Relaxed crystal structures

Zr6Cu16Al7 (Fm-3m), relaxed in r2SCAN:
{"group": "Fm-3m", "cell": {"a": 11.868}, "sites": [["Zr", "24e", 0.2934, 0, 0], ["Cu", "32f", 0.1195, 0.1195, 0.1195], ["Cu", "32f", 0.3283, 0.3283, 0.3283], ["Al", "4a", 0, 0, 0], ["Al", "24d", 0, 0.25, 0.25]]}

YCuAl (P-62m), relaxed in r2SCAN:
{"group": "P-62m", "cell": {"a": 7.034, "c": 3.995}, "sites": [["Y", "3f", 0.4147, 0, 0], ["Cu", "1a", 0, 0, 0], ["Cu", "2d", "1/3", "2/3", 0.5], ["Al", "3g", 0.7668, 0, 0.5]]}

Cu4Al (P213), relaxed in r2SCAN:
{"group": "P2_13", "cell": {"a": 6.246}, "sites": [["Cu", "4a", 0.0587, 0.0587, 0.0587], ["Cu", "12b", 0.0493, 0.8748, 0.7023], ["Al", "4a", 0.6898, 0.6898, 0.6898]]}

CuAl (C2/m), relaxed in r2SCAN:
{"group": "C2/m", "cell": {"a": 11.989, "b": 4.064, "c": 6.859, "beta": 124.98}, "sites": [["Cu", "2a", 0, 0, 0], ["Cu", "4i", 0.1088, 0, 0.4455], ["Cu", "4i", 0.2579, 0, 0.2753], ["Al", "2d", 0, 0.5, 0.5], ["Al", "4i", 0.1557, 0, 0.8499], ["Al", "4i", 0.3773, 0, 0.7591]]}

Cu2Al3 (P-3m1), relaxed in r2SCAN:
{"group": "P-3m1", "cell": {"a": 4.1, "c": 4.995}, "sites": [["Cu", "2d", "1/3", "2/3", 0.1602], ["Al", "1a", 0, 0, 0], ["Al", "2d", "1/3", "2/3", 0.6501]]}
